Relaxed structures: Pnma SrGd2O4(001) on Pnma P2O5(100)

2 cells of SrGd2O4(001) on 2 of P2O5(100), with [010] along [001]; the film is strained by +2.8% and −2.8% in the plane and −0.2% along its normal. The learned potential PET-MAD placed the film on the substrate, for up to three pairs of terminations. DFT then relaxed up to 6 Å on each side of the interface, with the rest of the substrate held and the rest of the film rigid, and the same atoms of each slab alone.

The interface (32 Gd, 144 O, 32 P and 16 Sr atoms), relaxed in r2SCAN+rVV10:
224
Lattice="0 7.0947 0 -9.7751 0 0 0 0 56" pbc="T T F"
O -6.124 6.561 6.617
O -1.236 6.561 6.617
P -6.109 5.934 7.91
P -1.222 5.934 7.91
O -9.769 4.971 8.192
O -7.324 4.96 8.209
O -4.882 4.971 8.192
O -2.437 4.96 8.209
O -6.11 2.228 8.317
O -1.222 2.228 8.317
P -8.553 4.912 9.2
P -3.665 4.912 9.2
O -6.108 6.874 9.194
O -1.22 6.874 9.194
P -6.11 1.339 9.453
P -1.223 1.339 9.453
O -8.558 3.374 9.551
O -3.67 3.374 9.551
O -8.556 5.878 10.274
O -3.668 5.878 10.274
O -9.767 1.429 10.443
O -7.342 1.428 10.442
O -4.88 1.429 10.443
O -2.454 1.428 10.442
P -8.555 2.371 10.761
P -3.667 2.371 10.761
O -6.11 4.155 11.111
O -1.222 4.155 11.111
O -8.554 2.894 12.118
O -3.667 2.894 12.118
P -6.109 4.648 12.48
P -1.221 4.648 12.48
O -7.324 5.58 12.828
O -4.895 5.58 12.828
O -2.437 5.58 12.828
O -0.007 5.58 12.828
O -6.109 1.127 12.911
O -1.222 1.127 12.911
O -6.109 3.616 13.659
O -1.222 3.616 13.659
P -8.553 5.626 13.808
P -3.666 5.626 13.808
P -6.109 2.079 13.992
P -1.222 2.079 13.992
O -8.553 0.069 14.141
O -3.666 0.069 14.141
O -8.553 4.675 14.889
O -3.666 4.675 14.889
O -9.768 2.033 14.972
O -7.338 2.033 14.972
O -4.88 2.033 14.972
O -2.451 2.033 14.972
P -8.553 1.107 15.313
P -3.666 1.107 15.313
O -6.109 6.475 15.641
O -1.222 6.475 15.641
O -8.553 0.62 16.682
O -3.666 0.62 16.682
P -6.109 5.988 17.01
P -1.222 5.988 17.01
O -6.109 2.42 17.434
O -1.222 2.42 17.434
O -7.324 5.062 17.351
O -4.895 5.062 17.351
O -2.437 5.062 17.351
O -0.007 5.062 17.351
O -6.109 7.026 18.182
O -1.222 7.026 18.182
P -8.553 5.016 18.331
P -3.666 5.016 18.331
P -6.109 1.468 18.515
P -1.222 1.468 18.515
O -8.553 3.479 18.664
O -3.666 3.479 18.664
O -8.553 5.967 19.412
O -3.666 5.967 19.412
O -9.768 1.515 19.495
O -7.338 1.515 19.495
O -4.88 1.515 19.495
O -2.451 1.515 19.495
P -8.553 2.446 19.843
P -3.666 2.447 19.844
O -6.074 4.294 20.076
O -1.234 4.114 20.3
O -8.533 2.946 21.21
O -3.683 2.945 21.211
P -6.081 4.804 21.439
P -1.226 4.663 21.648
O -7.314 5.719 21.765
O -4.877 5.736 21.812
O -2.419 5.64 21.944
O -0.001 5.609 21.919
O -6.084 1.234 21.959
O -1.229 1.231 22.133
O -6.113 3.775 22.613
P -8.493 5.77 22.815
O -1.223 3.704 22.899
P -3.693 5.794 22.869
O -8.544 0.248 23.017
P -6.075 2.254 22.983
O -3.643 0.261 23.109
P -1.208 2.157 23.244
O -4.824 2.283 23.933
O -7.307 2.213 23.973
O -8.374 4.925 23.98
O -3.794 4.917 24.01
O -9.72 2.073 24.194
P -8.443 1.163 24.302
O -2.405 2.062 24.272
P -3.738 1.225 24.377
O -8.162 0.441 25.523
O -4.049 0.575 25.626
O -0.767 5.022 26.929
O -0.752 1.477 26.952
O -3.78 3.211 27.371
Sr -8.331 5.033 27.657
Sr -8.339 1.459 27.868
Gd -1.649 3.25 27.956
Gd -1.555 6.789 27.968
Gd -4.885 1.442 28.107
O -3.711 6.743 28.103
O -6.589 3.24 28.186
Gd -4.892 4.96 28.155
O -6.549 6.748 28.2
O -9.295 3.263 29.323
O -9.357 6.768 29.289
O -2.252 1.56 29.599
O -2.256 4.887 29.607
O -5.279 1.49 30.255
O -5.266 4.957 30.288
Gd -6.84 3.235 30.604
Gd -6.795 6.77 30.626
Gd -0.357 1.477 30.798
Gd -0.331 4.994 30.768
Sr -3.467 6.775 30.996
Sr -3.496 3.228 31.145
O -7.985 1.439 31.51
O -7.979 5.022 31.547
O -0.869 3.238 32.011
O -0.942 6.781 31.953
O -5.855 3.23 32.703
O -5.855 6.777 32.703
O -3.163 1.446 33.125
O -3.163 4.993 33.125
Sr -8.411 3.247 33.502
Sr -8.411 6.794 33.502
Gd -5.254 1.448 33.929
Gd -5.254 4.996 33.929
Gd -1.903 3.181 34
Gd -1.903 6.729 34
O -0.395 1.477 34.344
O -0.395 5.024 34.344
O -7.23 1.407 35.12
O -7.23 4.954 35.12
O -4.657 3.271 35.484
O -4.657 6.819 35.484
O -1.718 3.199 36.26
O -1.718 6.747 36.26
Gd -0.209 1.49 36.604
Gd -0.209 5.038 36.604
Gd -6.632 3.225 36.674
Gd -6.632 6.773 36.674
Sr -3.476 1.433 37.102
Sr -3.476 4.98 37.102
O -8.725 3.229 37.476
O -8.725 6.776 37.476
O -6.032 1.445 37.901
O -6.032 4.992 37.901
O -1.146 1.446 38.683
O -1.146 4.994 38.683
O -3.837 3.23 39.11
O -3.837 6.777 39.11
Sr -8.363 1.432 39.483
Sr -8.363 4.98 39.483
Gd -1.744 3.226 39.911
Gd -1.744 6.773 39.911
Gd -5.096 1.492 39.981
Gd -5.096 5.04 39.981
O -6.606 3.199 40.326
O -6.606 6.747 40.326
O -9.545 3.27 41.101
O -9.545 6.818 41.101
O -2.34 1.404 41.464
O -2.34 4.952 41.464
O -5.281 1.477 42.24
O -5.281 5.024 42.24
Gd -6.789 3.185 42.585
Gd -6.789 6.733 42.585
Gd -0.366 1.448 42.654
Gd -0.366 4.996 42.654
Sr -3.521 3.243 43.084
Sr -3.521 6.79 43.084
O -8.05 1.446 43.46
O -8.05 4.994 43.46
O -0.97 3.23 43.88
O -0.97 6.777 43.88
O -5.855 3.23 44.665
O -5.855 6.777 44.665
O -3.124 1.456 45.068
O -3.124 5.003 45.068
Sr -8.36 3.236 45.482
Sr -8.36 6.784 45.482
Gd -5.245 1.457 45.842
Gd -5.245 5.005 45.842
Gd -1.92 3.228 45.942
Gd -1.92 6.775 45.942
O -0.392 1.456 46.26
O -0.392 5.003 46.26
O -7.199 1.459 46.996
O -7.199 5.006 46.996
O -4.462 3.229 47.258
O -4.462 6.777 47.258
O -1.646 3.227 48.301
O -1.646 6.774 48.301
Gd -9.705 1.46 48.366
Gd -9.705 5.007 48.366
Gd -6.488 3.229 48.649
Gd -6.488 6.777 48.649
Sr -3.41 1.454 48.771
Sr -3.41 5.001 48.771
O -8.648 3.233 48.997
O -8.648 6.78 48.997
O -5.595 1.456 49.537
O -5.595 5.003 49.537

The strained slab of Pnma SrGd2O4(001) alone (32 Gd, 64 O and 16 Sr atoms), relaxed in r2SCAN+rVV10:
112
Lattice="0 7.0947 0 -9.7751 0 0 0 0 35.84" pbc="T T F"
O -0.562 1.514 6.601
O -0.562 5.061 6.601
O -3.65 3.288 7.041
O -3.65 6.835 7.041
Sr -8.175 1.514 7.388
Sr -8.175 5.061 7.388
Gd -1.5 3.288 7.478
Gd -1.5 6.835 7.479
Gd -4.677 1.514 7.787
Gd -4.678 5.062 7.787
O -6.427 3.287 7.857
O -6.427 6.835 7.857
O -9.236 3.288 8.914
O -9.236 6.835 8.914
O -2.279 1.514 9.126
O -2.279 5.062 9.126
O -5.175 1.514 9.928
O -5.175 5.061 9.928
Gd -6.742 3.286 10.221
Gd -6.741 6.834 10.222
Gd -0.29 1.514 10.33
Gd -0.29 5.062 10.331
Sr -3.419 3.291 10.742
Sr -3.419 6.839 10.742
O -7.941 1.514 11.132
O -7.941 5.061 11.132
O -0.877 3.288 11.549
O -0.877 6.835 11.549
O -5.782 3.286 12.31
O -5.782 6.834 12.31
O -3.089 1.502 12.732
O -3.089 5.05 12.732
Sr -8.338 3.303 13.109
Sr -8.338 6.851 13.109
Gd -5.18 1.505 13.536
Gd -5.18 5.052 13.536
Gd -1.829 3.238 13.607
Gd -1.829 6.785 13.607
O -0.322 1.533 13.951
O -0.322 5.081 13.951
O -7.156 1.463 14.727
O -7.156 5.011 14.727
O -4.583 3.328 15.091
O -4.583 6.875 15.091
O -1.645 3.256 15.867
O -1.645 6.803 15.867
Gd -0.135 1.547 16.211
Gd -0.135 5.094 16.211
Gd -6.558 3.282 16.281
Gd -6.558 6.829 16.281
Sr -3.402 1.489 16.709
Sr -3.402 5.037 16.709
O -8.651 3.285 17.083
O -8.651 6.833 17.083
O -5.958 1.501 17.508
O -5.958 5.049 17.508
O -1.072 1.503 18.29
O -1.072 5.05 18.29
O -3.764 3.286 18.717
O -3.764 6.834 18.717
Sr -8.289 1.489 19.09
Sr -8.289 5.036 19.09
Gd -1.67 3.282 19.518
Gd -1.67 6.83 19.518
Gd -5.022 1.549 19.588
Gd -5.022 5.096 19.588
O -6.532 3.256 19.933
O -6.532 6.803 19.933
O -9.471 3.327 20.707
O -9.471 6.874 20.707
O -2.267 1.461 21.071
O -2.267 5.008 21.071
O -5.207 1.534 21.847
O -5.207 5.081 21.847
Gd -6.715 3.242 22.192
Gd -6.715 6.789 22.192
Gd -0.292 1.505 22.261
Gd -0.292 5.052 22.261
Sr -3.448 3.299 22.691
Sr -3.448 6.846 22.691
O -7.976 1.503 23.067
O -7.976 5.05 23.067
O -0.896 3.286 23.487
O -0.896 6.834 23.487
O -5.782 3.286 24.271
O -5.782 6.834 24.271
O -3.051 1.512 24.675
O -3.051 5.059 24.675
Sr -8.286 3.293 25.089
Sr -8.286 6.84 25.089
Gd -5.172 1.514 25.449
Gd -5.172 5.061 25.449
Gd -1.847 3.284 25.549
Gd -1.847 6.831 25.549
O -0.318 1.512 25.867
O -0.318 5.06 25.867
O -7.126 1.515 26.603
O -7.126 5.062 26.603
O -4.388 3.286 26.865
O -4.388 6.833 26.865
O -1.572 3.283 27.908
O -1.572 6.831 27.908
Gd -9.631 1.516 27.973
Gd -9.631 5.064 27.973
Gd -6.414 3.286 28.256
Gd -6.414 6.833 28.256
Sr -3.337 1.51 28.378
Sr -3.337 5.058 28.378
O -8.574 3.289 28.604
O -8.574 6.837 28.604
O -5.521 1.512 29.144
O -5.521 5.06 29.144
